Relaxed crystal structures

Tl2PtSiS4 (I4/mcm), relaxed in r2SCAN+rVV10:
{"group": "I4/mcm", "cell": {"a": 7.623, "c": 12.749}, "sites": [["Tl", "4a", 0, 0, 0.25], ["Tl", "4c", 0, 0, 0], ["Si", "4b", 0, 0.5, 0.25], ["Pt", "4d", 0, 0.5, 0], ["S", "16l", 0.1467, 0.6467, 0.1364]]}

Tl2PdSiS4 (I4/mcm), relaxed in r2SCAN+rVV10:
{"group": "I4/mcm", "cell": {"a": 7.64, "c": 12.682}, "sites": [["Tl", "4a", 0, 0, 0.25], ["Tl", "4c", 0, 0, 0], ["Si", "4b", 0, 0.5, 0.25], ["Pd", "4d", 0, 0.5, 0], ["S", "16l", 0.1474, 0.6474, 0.1373]]}

Tl2PtSiSe4 (I4/mcm), relaxed in r2SCAN+rVV10:
{"group": "I4/mcm", "cell": {"a": 7.847, "c": 13.356}, "sites": [["Tl", "4a", 0, 0, 0.25], ["Tl", "4c", 0, 0, 0], ["Si", "4b", 0, 0.5, 0.25], ["Pt", "4d", 0, 0.5, 0], ["Se", "16l", 0.1526, 0.6526, 0.1342]]}

Tl2NiSiS4 (I4/mcm), relaxed in r2SCAN+rVV10:
{"group": "I4/mcm", "cell": {"a": 7.641, "c": 12.3}, "sites": [["Tl", "4a", 0, 0, 0.25], ["Tl", "4c", 0, 0, 0], ["Si", "4b", 0, 0.5, 0.25], ["Ni", "4d", 0, 0.5, 0], ["S", "16l", 0.1434, 0.6434, 0.1306]]}

Tl5Se2I (I4/mcm), relaxed in PBE:
{"group": "I4/mcm", "cell": {"a": 8.836, "c": 14.216}, "sites": [["Tl", "16l", 0.1439, 0.6439, 0.1341], ["Tl", "4c", 0, 0, 0], ["I", "4a", 0, 0, 0.25], ["Se", "8h", 0.3379, 0.8379, 0]]}

Tl2PtTiS4 (I4/mcm), relaxed in PBE:
{"group": "I4/mcm", "cell": {"a": 7.997, "c": 12.407}, "sites": [["Tl", "4a", 0, 0, 0.25], ["Tl", "4c", 0, 0, 0], ["Ti", "4b", 0, 0.5, 0.25], ["Pt", "4d", 0, 0.5, 0], ["S", "16l", 0.1538, 0.6538, 0.1305]]}

Tl2PtTiSe4 (I4/mcm), relaxed in r2SCAN+rVV10:
{"group": "I4/mcm", "cell": {"a": 8.061, "c": 12.67}, "sites": [["Tl", "4a", 0, 0, 0.25], ["Tl", "4c", 0, 0, 0], ["Ti", "4b", 0, 0.5, 0.25], ["Pt", "4d", 0, 0.5, 0], ["Se", "16l", 0.1626, 0.6626, 0.1303]]}

Tl2PtHfS4 (I4/mcm), relaxed in PBE:
{"group": "I4/mcm", "cell": {"a": 8.038, "c": 12.723}, "sites": [["Tl", "4a", 0, 0, 0.25], ["Tl", "4c", 0, 0, 0], ["Hf", "4b", 0, 0.5, 0.25], ["Pt", "4d", 0, 0.5, 0], ["S", "16l", 0.1578, 0.6578, 0.1246]]}

TlS (I4/mcm), relaxed in PBE:
{"group": "I4/mcm", "cell": {"a": 7.999, "c": 6.972}, "sites": [["Tl", "4a", 0, 0, 0.25], ["Tl", "4b", 0, 0.5, 0.25], ["S", "8h", 0.1702, 0.6702, 0]]}

Tl2NiSiSe4 (I4/mcm), relaxed in r2SCAN+rVV10:
{"group": "I4/mcm", "cell": {"a": 7.872, "c": 12.925}, "sites": [["Tl", "4a", 0, 0, 0.25], ["Tl", "4c", 0, 0, 0], ["Si", "4b", 0, 0.5, 0.25], ["Ni", "4d", 0, 0.5, 0], ["Se", "16l", 0.1491, 0.6491, 0.1289]]}
